Relaxed structures from a DFT study of the etch step *WOCl3 + *Cl → WOCl4(g) (the W is an adatom, and takes Cl from the terrace) on W(110) with 3.5 Cl per nm² on its terrace

They can include metastable forms and reference structures, such as a clean host or a free molecule. Learned potentials proposed many of the starting structures, and made any amorphous part.

A slab (Cl7OW65), relaxed in r2SCAN+rVV10 with the first 32 atoms held:
73
Lattice="10.9511 0 0 -3.6504 10.3248 0 0 0 22.5" pbc="T T F"
W 0.913 1.291 6
W 3.65 1.291 6
W 6.388 1.291 6
W 9.126 1.291 6
W 0 3.872 6
W 2.738 3.872 6
W 5.475 3.872 6
W 8.213 3.872 6
W -0.913 6.453 6
W 1.825 6.453 6
W 4.563 6.453 6
W 7.301 6.453 6
W -1.825 9.034 6
W 0.913 9.034 6
W 3.65 9.034 6
W 6.388 9.034 6
W 0 0 8.235
W 2.738 0 8.235
W 5.476 0 8.235
W 8.213 0 8.235
W -0.913 2.581 8.235
W 1.825 2.581 8.235
W 4.563 2.581 8.235
W 7.301 2.581 8.235
W -1.825 5.162 8.235
W 0.913 5.162 8.235
W 3.65 5.162 8.235
W 6.388 5.162 8.235
W -2.738 7.744 8.235
W 0 7.744 8.235
W 2.738 7.744 8.235
W 5.475 7.744 8.235
W 2.724 3.84 10.413
W 6.396 9.048 10.43
W 0.912 1.286 10.477
W 3.663 1.274 10.479
W 6.395 1.294 10.477
W 9.119 1.301 10.478
W -0.011 3.874 10.462
W 5.474 3.863 10.474
W 8.197 3.888 10.466
W -0.914 6.452 10.475
W 1.829 6.451 10.489
W 4.575 6.452 10.482
W 7.296 6.469 10.487
W -1.802 9.029 10.487
W 0.936 9.021 10.517
W 3.658 9.021 10.517
W 2.743 0.021 12.628
W 1.825 2.562 12.614
W 4.555 2.578 12.637
W 9.991 2.652 12.629
W -1.779 5.142 12.644
W 3.592 5.088 12.61
W 0.91 5.151 12.59
W -2.761 7.813 12.612
W -3.623 10.314 12.61
W 4.593 10.321 12.628
W 5.497 0.015 12.703
W 7.271 2.581 12.661
W 0.059 7.684 12.738
W 5.525 7.819 12.723
W 6.42 5.128 12.772
W 2.79 7.616 12.795
Cl 0.289 1.707 14.55
Cl -1.643 6.817 14.578
Cl 0.299 9.535 14.596
Cl 7.174 0.925 14.652
W 4.719 6.198 14.708
O 6.293 5.221 14.766
Cl 3.75 3.821 14.886
Cl 5.84 8.218 15.263
Cl 2.679 7.371 15.391

A slab (Cl7OW65), relaxed in r2SCAN+rVV10 with the first 32 atoms held:
73
Lattice="10.9511 0 0 -3.6504 10.3248 0 0 0 22.5" pbc="T T F"
W 0.913 1.291 6
W 3.65 1.291 6
W 6.388 1.291 6
W 9.126 1.291 6
W 0 3.872 6
W 2.738 3.872 6
W 5.475 3.872 6
W 8.213 3.872 6
W -0.913 6.453 6
W 1.825 6.453 6
W 4.563 6.453 6
W 7.301 6.453 6
W -1.825 9.034 6
W 0.913 9.034 6
W 3.65 9.034 6
W 6.388 9.034 6
W 0 0 8.235
W 2.738 0 8.235
W 5.476 0 8.235
W 8.213 0 8.235
W -0.913 2.581 8.235
W 1.825 2.581 8.235
W 4.563 2.581 8.235
W 7.301 2.581 8.235
W -1.825 5.162 8.235
W 0.913 5.162 8.235
W 3.65 5.162 8.235
W 6.388 5.162 8.235
W -2.738 7.744 8.235
W 0 7.744 8.235
W 2.738 7.744 8.235
W 5.475 7.744 8.235
W 2.732 3.847 10.421
W 6.409 9.048 10.422
W 0.915 1.289 10.476
W 3.666 1.274 10.478
W 6.4 1.29 10.476
W 9.123 1.302 10.469
W -0.012 3.871 10.469
W 5.467 3.873 10.488
W 8.199 3.882 10.474
W -0.908 6.442 10.476
W 1.835 6.448 10.498
W 4.57 6.448 10.491
W 7.297 6.461 10.488
W -1.804 9.025 10.478
W 0.941 9.014 10.512
W 3.659 9.027 10.499
W 2.731 0.004 12.614
W 8.231 0.002 12.599
W 1.861 2.546 12.597
W 4.518 2.574 12.609
W 0.917 5.146 12.598
W -2.746 7.788 12.609
W -3.606 10.303 12.598
W 7.334 2.55 12.652
W 9.965 2.634 12.658
W -1.785 5.141 12.652
W 3.591 5.079 12.685
W 0.058 7.681 12.711
W 5.534 7.827 12.686
W 1.904 10.292 12.712
W 6.394 5.159 12.809
W 2.823 7.683 12.807
Cl 0.332 1.702 14.531
Cl 5.831 1.881 14.592
Cl -1.656 6.782 14.592
Cl 0.264 9.493 14.567
W 4.749 6.32 14.747
O 6.264 5.25 14.805
Cl 3.274 4.513 15.235
Cl 5.96 8.316 15.233
Cl 2.784 7.709 15.343

A slab (Cl7OW65), relaxed in r2SCAN+rVV10 with the first 32 atoms held:
73
Lattice="10.9511 0 0 -3.6504 10.3248 0 0 0 22.5" pbc="T T F"
W 0.913 1.291 6
W 3.65 1.291 6
W 6.388 1.291 6
W 9.126 1.291 6
W 0 3.872 6
W 2.738 3.872 6
W 5.475 3.872 6
W 8.213 3.872 6
W -0.913 6.453 6
W 1.825 6.453 6
W 4.563 6.453 6
W 7.301 6.453 6
W -1.825 9.034 6
W 0.913 9.034 6
W 3.65 9.034 6
W 6.388 9.034 6
W 0 0 8.235
W 2.738 0 8.235
W 5.476 0 8.235
W 8.213 0 8.235
W -0.913 2.581 8.235
W 1.825 2.581 8.235
W 4.563 2.581 8.235
W 7.301 2.581 8.235
W -1.825 5.162 8.235
W 0.913 5.162 8.235
W 3.65 5.162 8.235
W 6.388 5.162 8.235
W -2.738 7.744 8.235
W 0 7.744 8.235
W 2.738 7.744 8.235
W 5.475 7.744 8.235
W 2.715 3.845 10.416
W 6.388 9.053 10.429
W 0.904 1.291 10.48
W 3.652 1.278 10.481
W 6.373 1.287 10.491
W 9.105 1.307 10.488
W -0.019 3.882 10.464
W 5.471 3.86 10.483
W 8.191 3.888 10.506
W -0.915 6.472 10.461
W 1.829 6.456 10.475
W 4.571 6.456 10.479
W 7.3 6.469 10.489
W -1.813 9.04 10.479
W 0.931 9.023 10.477
W 3.658 9.02 10.511
W 8.272 0.004 12.634
W 10.919 0.022 12.613
W -0.906 2.606 12.639
W 1.759 2.601 12.616
W 0.891 5.139 12.576
W 3.578 5.103 12.597
W 8.19 7.79 12.603
W -0.835 10.312 12.637
W 5.443 0.025 12.657
W 4.566 2.604 12.658
W 7.215 2.624 12.74
W -1.805 5.19 12.697
W 0.008 7.709 12.654
W 5.508 7.83 12.722
W 6.35 5.195 12.762
W 2.711 7.663 12.779
Cl 1.493 0.845 14.544
Cl 6.966 0.724 14.596
Cl 8.834 3.475 14.587
Cl -1.555 7.045 14.63
W 4.663 6.222 14.708
O 6.241 5.253 14.77
Cl 3.721 3.822 14.869
Cl 5.761 8.25 15.268
Cl 2.588 7.393 15.354

A slab (Cl3W64), relaxed in r2SCAN+rVV10 with the first 32 atoms held:
67
Lattice="10.9511 0 0 -3.6504 10.3248 0 0 0 22.5" pbc="T T F"
W 0.913 1.291 6
W 3.65 1.291 6
W 6.388 1.291 6
W 9.126 1.291 6
W 0 3.872 6
W 2.738 3.872 6
W 5.475 3.872 6
W 8.213 3.872 6
W -0.913 6.453 6
W 1.825 6.453 6
W 4.563 6.453 6
W 7.301 6.453 6
W -1.825 9.034 6
W 0.913 9.034 6
W 3.65 9.034 6
W 6.388 9.034 6
W 0 0 8.235
W 2.738 0 8.235
W 5.476 0 8.235
W 8.213 0 8.235
W -0.913 2.581 8.235
W 1.825 2.581 8.235
W 4.563 2.581 8.235
W 7.301 2.581 8.235
W -1.825 5.162 8.235
W 0.913 5.162 8.235
W 3.65 5.162 8.235
W 6.388 5.162 8.235
W -2.738 7.744 8.235
W 0 7.744 8.235
W 2.738 7.744 8.235
W 5.475 7.744 8.235
W 0.909 1.29 10.488
W 3.642 1.289 10.487
W 6.381 1.287 10.485
W 9.114 1.294 10.5
W 0.001 3.875 10.485
W 2.733 3.881 10.461
W 5.48 3.868 10.485
W 8.211 3.878 10.489
W -0.914 6.468 10.46
W 1.825 6.456 10.48
W 4.565 6.455 10.469
W 7.305 6.455 10.48
W -1.834 9.043 10.487
W 0.898 9.034 10.464
W 3.644 9.037 10.487
W 6.377 9.036 10.462
W -0.896 2.588 12.639
W 4.531 2.635 12.62
W 0.911 5.16 12.626
W 3.637 5.164 12.642
W 6.321 5.191 12.641
W -0.013 7.744 12.626
W 2.726 7.732 12.624
W 8.201 7.719 12.625
W 5.464 7.751 12.636
W 5.439 0.02 12.663
W 10.91 0.013 12.676
W 1.799 2.622 12.679
W 7.241 2.614 12.737
W 9.109 5.195 12.662
W -0.843 10.294 12.664
W 4.631 10.281 12.66
Cl 6.943 0.781 14.568
Cl 1.505 0.866 14.561
Cl 8.837 3.547 14.576

A slab (Cl7OW65), relaxed in r2SCAN+rVV10 with the first 32 atoms held:
73
Lattice="10.9511 0 0 -3.6504 10.3248 0 0 0 22.5" pbc="T T F"
W 0.913 1.291 6
W 3.65 1.291 6
W 6.388 1.291 6
W 9.126 1.291 6
W 0 3.872 6
W 2.738 3.872 6
W 5.475 3.872 6
W 8.213 3.872 6
W -0.913 6.453 6
W 1.825 6.453 6
W 4.563 6.453 6
W 7.301 6.453 6
W -1.825 9.034 6
W 0.913 9.034 6
W 3.65 9.034 6
W 6.388 9.034 6
W 0 0 8.235
W 2.738 0 8.235
W 5.476 0 8.235
W 8.213 0 8.235
W -0.913 2.581 8.235
W 1.825 2.581 8.235
W 4.563 2.581 8.235
W 7.301 2.581 8.235
W -1.825 5.162 8.235
W 0.913 5.162 8.235
W 3.65 5.162 8.235
W 6.388 5.162 8.235
W -2.738 7.744 8.235
W 0 7.744 8.235
W 2.738 7.744 8.235
W 5.475 7.744 8.235
W 2.72 3.872 10.44
W 6.401 9.069 10.437
W 0.915 1.3 10.48
W 3.651 1.277 10.472
W 6.382 1.29 10.476
W 9.122 1.302 10.486
W -0.016 3.876 10.472
W 5.456 3.873 10.482
W 8.177 3.893 10.471
W 1.838 6.445 10.498
W 4.561 6.447 10.489
W -0.911 6.454 10.474
W 7.295 6.458 10.482
W -1.817 9.043 10.484
W 0.922 9.023 10.472
W 3.658 9.037 10.482
W 1.775 2.593 12.598
W 4.537 2.596 12.585
W 9.969 2.599 12.608
W 0.898 5.099 12.638
W -2.707 7.736 12.601
W -0.04 7.748 12.649
W 5.447 7.804 12.634
W -0.826 10.274 12.648
W 5.456 0.036 12.653
W 8.224 0.024 12.651
W 10.878 0.024 12.708
W 7.265 2.605 12.669
W 3.586 5.108 12.71
W 9.088 5.187 12.666
W 6.388 5.167 12.843
W 2.772 7.728 12.769
Cl 1.562 0.959 14.525
Cl 6.964 0.872 14.593
Cl -0.316 6 14.586
Cl 7.071 8.516 14.585
O 6.254 5.461 14.802
W 4.793 6.594 14.851
Cl 3.413 4.695 15.152
Cl 2.531 7.817 15.187
Cl 5.154 7.445 16.991

A slab (Cl7OW65), relaxed in r2SCAN+rVV10 with the first 32 atoms held:
73
Lattice="10.9511 0 0 -3.6504 10.3248 0 0 0 22.5" pbc="T T F"
W 0.913 1.291 6
W 3.65 1.291 6
W 6.388 1.291 6
W 9.126 1.291 6
W 0 3.872 6
W 2.738 3.872 6
W 5.475 3.872 6
W 8.213 3.872 6
W -0.913 6.453 6
W 1.825 6.453 6
W 4.563 6.453 6
W 7.301 6.453 6
W -1.825 9.034 6
W 0.913 9.034 6
W 3.65 9.034 6
W 6.388 9.034 6
W 0 0 8.235
W 2.738 0 8.235
W 5.476 0 8.235
W 8.213 0 8.235
W -0.913 2.581 8.235
W 1.825 2.581 8.235
W 4.563 2.581 8.235
W 7.301 2.581 8.235
W -1.825 5.162 8.235
W 0.913 5.162 8.235
W 3.65 5.162 8.235
W 6.388 5.162 8.235
W -2.738 7.744 8.235
W 0 7.744 8.235
W 2.738 7.744 8.235
W 5.475 7.744 8.235
W 2.72 3.867 10.432
W -0.913 6.467 10.449
W 6.402 9.067 10.445
W 0.908 1.305 10.481
W 3.648 1.277 10.467
W 6.378 1.29 10.479
W 9.113 1.308 10.499
W -0.017 3.881 10.472
W 5.463 3.869 10.488
W 8.183 3.893 10.503
W 1.84 6.442 10.482
W 4.562 6.451 10.488
W 7.293 6.461 10.494
W -1.828 9.044 10.491
W 0.921 9.019 10.467
W 3.657 9.033 10.482
W 5.447 0.028 12.641
W 8.228 0.011 12.634
W 1.777 2.593 12.592
W 4.538 2.601 12.581
W 10.032 2.569 12.648
W 0.852 5.152 12.589
W -2.661 7.692 12.625
W -0.002 7.744 12.611
W -0.825 10.299 12.639
W 10.878 0.032 12.72
W 3.569 5.092 12.698
W 9.084 5.189 12.666
W 5.44 7.809 12.662
W 7.232 2.629 12.762
W 6.287 5.204 12.847
W 2.753 7.707 12.77
Cl 1.589 0.965 14.539
Cl 7.109 8.562 14.542
Cl 6.924 0.792 14.575
Cl 8.827 3.552 14.578
O 6.187 5.468 14.823
W 4.687 6.567 14.844
Cl 3.3 4.667 15.136
Cl 2.392 7.778 15.181
Cl 5.114 7.605 16.878

A slab (Cl7OW65), relaxed in r2SCAN+rVV10 with the first 32 atoms held:
73
Lattice="10.9511 0 0 -3.6504 10.3248 0 0 0 22.5" pbc="T T F"
W 0.913 1.291 6
W 3.65 1.291 6
W 6.388 1.291 6
W 9.126 1.291 6
W 0 3.872 6
W 2.738 3.872 6
W 5.475 3.872 6
W 8.213 3.872 6
W -0.913 6.453 6
W 1.825 6.453 6
W 4.563 6.453 6
W 7.301 6.453 6
W -1.825 9.034 6
W 0.913 9.034 6
W 3.65 9.034 6
W 6.388 9.034 6
W 0 0 8.235
W 2.738 0 8.235
W 5.476 0 8.235
W 8.213 0 8.235
W -0.913 2.581 8.235
W 1.825 2.581 8.235
W 4.563 2.581 8.235
W 7.301 2.581 8.235
W -1.825 5.162 8.235
W 0.913 5.162 8.235
W 3.65 5.162 8.235
W 6.388 5.162 8.235
W -2.738 7.744 8.235
W 0 7.744 8.235
W 2.738 7.744 8.235
W 5.475 7.744 8.235
W 2.738 3.862 10.437
W 6.413 9.06 10.431
W 0.914 1.306 10.474
W 3.656 1.277 10.478
W 6.381 1.294 10.478
W 9.127 1.299 10.48
W -0.015 3.871 10.479
W 5.458 3.872 10.497
W 8.188 3.882 10.478
W -0.91 6.449 10.47
W 1.846 6.442 10.499
W 4.565 6.446 10.491
W 7.301 6.457 10.479
W -1.817 9.041 10.475
W 0.933 9.015 10.474
W 3.662 9.034 10.472
W 8.2 0.011 12.601
W 1.836 2.545 12.605
W 4.49 2.573 12.635
W 9.949 2.59 12.642
W 0.919 5.122 12.609
W -2.693 7.746 12.609
W -0.026 7.745 12.643
W 5.47 7.802 12.64
W -0.86 10.262 12.608
W 7.325 2.565 12.665
W 3.599 5.098 12.717
W 9.104 5.189 12.669
W 1.855 10.309 12.665
W 7.292 10.317 12.693
W 6.406 5.189 12.823
W 2.806 7.757 12.782
Cl 5.765 1.73 14.585
Cl 0.364 1.797 14.558
Cl -0.289 5.976 14.594
Cl 7.128 8.563 14.602
O 6.255 5.429 14.798
W 4.806 6.572 14.85
Cl 3.372 4.724 15.161
Cl 2.56 7.866 15.198
Cl 5.194 7.421 16.984

A slab (Cl7OW65), relaxed in r2SCAN+rVV10 with the first 32 atoms held:
73
Lattice="10.9511 0 0 -3.6504 10.3248 0 0 0 22.5" pbc="T T F"
W 0.913 1.291 6
W 3.65 1.291 6
W 6.388 1.291 6
W 9.126 1.291 6
W 0 3.872 6
W 2.738 3.872 6
W 5.475 3.872 6
W 8.213 3.872 6
W -0.913 6.453 6
W 1.825 6.453 6
W 4.563 6.453 6
W 7.301 6.453 6
W -1.825 9.034 6
W 0.913 9.034 6
W 3.65 9.034 6
W 6.388 9.034 6
W 0 0 8.235
W 2.738 0 8.235
W 5.476 0 8.235
W 8.213 0 8.235
W -0.913 2.581 8.235
W 1.825 2.581 8.235
W 4.563 2.581 8.235
W 7.301 2.581 8.235
W -1.825 5.162 8.235
W 0.913 5.162 8.235
W 3.65 5.162 8.235
W 6.388 5.162 8.235
W -2.738 7.744 8.235
W 0 7.744 8.235
W 2.738 7.744 8.235
W 5.475 7.744 8.235
W 2.723 3.84 10.43
W 6.405 9.034 10.444
W 0.914 1.272 10.481
W 3.652 1.284 10.486
W 6.388 1.29 10.472
W 9.128 1.297 10.473
W -0.008 3.863 10.484
W 5.463 3.884 10.465
W 8.198 3.877 10.475
W 1.83 6.45 10.475
W -0.914 6.45 10.48
W 4.564 6.463 10.488
W 7.287 6.461 10.502
W -1.817 9.025 10.465
W 0.946 9.025 10.488
W 3.669 9.036 10.486
W 0.066 -0.001 12.602
W 2.8 0.002 12.64
W 8.2 0.029 12.598
W 4.584 2.531 12.628
W 7.314 2.575 12.614
W 3.663 5.088 12.619
W 0.891 5.166 12.615
W 0.031 7.702 12.648
W -2.738 7.811 12.642
W 1.83 2.6 12.689
W 9.975 2.63 12.656
W -1.802 5.136 12.658
W 5.536 7.802 12.715
W 1.885 10.29 12.679
W 6.339 5.165 12.77
W 2.723 7.73 12.84
Cl 4.274 0.858 14.618
Cl 0.26 1.617 14.552
Cl 2.094 4.398 14.611
Cl -1.503 6.881 14.564
W 4.315 6.322 14.834
O 2.852 7.455 14.797
Cl 6.546 5.028 15.191
Cl 5.728 8.189 15.161
Cl 3.969 5.601 17.033

A slab (Cl7OW65), relaxed in r2SCAN+rVV10 with the first 32 atoms held:
73
Lattice="10.9511 0 0 -3.6504 10.3248 0 0 0 22.5" pbc="T T F"
W 0.913 1.291 6
W 3.65 1.291 6
W 6.388 1.291 6
W 9.126 1.291 6
W 0 3.872 6
W 2.738 3.872 6
W 5.475 3.872 6
W 8.213 3.872 6
W -0.913 6.453 6
W 1.825 6.453 6
W 4.563 6.453 6
W 7.301 6.453 6
W -1.825 9.034 6
W 0.913 9.034 6
W 3.65 9.034 6
W 6.388 9.034 6
W 0 0 8.235
W 2.738 0 8.235
W 5.476 0 8.235
W 8.213 0 8.235
W -0.913 2.581 8.235
W 1.825 2.581 8.235
W 4.563 2.581 8.235
W 7.301 2.581 8.235
W -1.825 5.162 8.235
W 0.913 5.162 8.235
W 3.65 5.162 8.235
W 6.388 5.162 8.235
W -2.738 7.744 8.235
W 0 7.744 8.235
W 2.738 7.744 8.235
W 5.475 7.744 8.235
W 2.729 3.851 10.445
W 6.412 9.069 10.448
W 0.921 1.29 10.484
W 3.666 1.278 10.466
W 6.387 1.282 10.479
W 9.114 1.306 10.482
W -0.022 3.875 10.472
W 5.462 3.882 10.48
W 8.183 3.891 10.513
W 1.839 6.439 10.472
W 4.568 6.443 10.475
W -0.914 6.461 10.461
W 7.298 6.457 10.476
W -1.819 9.032 10.47
W 0.924 9.031 10.485
W 3.662 9.038 10.476
W -0.009 0.075 12.619
W 1.778 2.603 12.576
W 4.57 2.557 12.617
W 0.868 5.145 12.602
W -2.677 7.723 12.626
W 0.032 7.682 12.606
W 5.493 7.802 12.612
W 1.875 10.281 12.643
W 8.184 0.01 12.675
W -0.876 2.553 12.666
W 7.297 2.602 12.673
W 3.582 5.081 12.706
W 9.089 5.205 12.691
W 2.732 7.701 12.735
W -0.891 10.315 12.693
W 6.308 5.242 12.875
Cl -2.421 9.394 14.545
Cl 4.295 0.907 14.589
Cl 8.773 3.489 14.566
O 6.162 5.444 14.808
W 4.652 6.576 14.821
Cl 5.334 9.01 14.852
Cl 3.266 4.637 15.134
Cl 2.421 7.782 15.172
Cl 4.897 6.771 17.171

A slab (Cl7OW65), relaxed in r2SCAN+rVV10 with the first 32 atoms held:
73
Lattice="10.9511 0 0 -3.6504 10.3248 0 0 0 22.5" pbc="T T F"
W 0.913 1.291 6
W 3.65 1.291 6
W 6.388 1.291 6
W 9.126 1.291 6
W 0 3.872 6
W 2.738 3.872 6
W 5.475 3.872 6
W 8.213 3.872 6
W -0.913 6.453 6
W 1.825 6.453 6
W 4.563 6.453 6
W 7.301 6.453 6
W -1.825 9.034 6
W 0.913 9.034 6
W 3.65 9.034 6
W 6.388 9.034 6
W 0 0 8.235
W 2.738 0 8.235
W 5.476 0 8.235
W 8.213 0 8.235
W -0.913 2.581 8.235
W 1.825 2.581 8.235
W 4.563 2.581 8.235
W 7.301 2.581 8.235
W -1.825 5.162 8.235
W 0.913 5.162 8.235
W 3.65 5.162 8.235
W 6.388 5.162 8.235
W -2.738 7.744 8.235
W 0 7.744 8.235
W 2.738 7.744 8.235
W 5.475 7.744 8.235
W 2.745 3.862 10.434
W 0.925 1.292 10.473
W 3.656 1.279 10.473
W 6.385 1.289 10.463
W 9.134 1.293 10.484
W -0.012 3.872 10.466
W 5.459 3.881 10.47
W 8.193 3.874 10.471
W 1.842 6.446 10.482
W 4.572 6.448 10.498
W -0.911 6.451 10.48
W 7.298 6.464 10.486
W -1.823 9.03 10.475
W 0.94 9.022 10.486
W 3.664 9.023 10.495
W 6.409 9.058 10.458
W 8.146 0.071 12.617
W 4.553 2.522 12.617
W 1.81 2.577 12.572
W 7.316 2.575 12.614
W 9.987 2.652 12.646
W 0.923 5.14 12.589
W -0.888 10.285 12.645
W -1.806 5.141 12.669
W 3.588 5.076 12.677
W 0.032 7.694 12.654
W 5.517 7.728 12.7
W -2.74 7.767 12.653
W -3.576 10.281 12.71
W 1.882 10.285 12.663
W 6.393 5.134 12.798
W 2.744 7.701 12.805
Cl 0.413 1.837 14.55
Cl 5.742 9.639 14.516
Cl 4.243 0.83 14.606
Cl -1.505 6.84 14.576
O 6.274 5.09 14.799
W 4.954 6.374 14.872
Cl 3.361 4.62 15.101
Cl 2.866 7.792 15.297
Cl 5.923 7.397 16.69
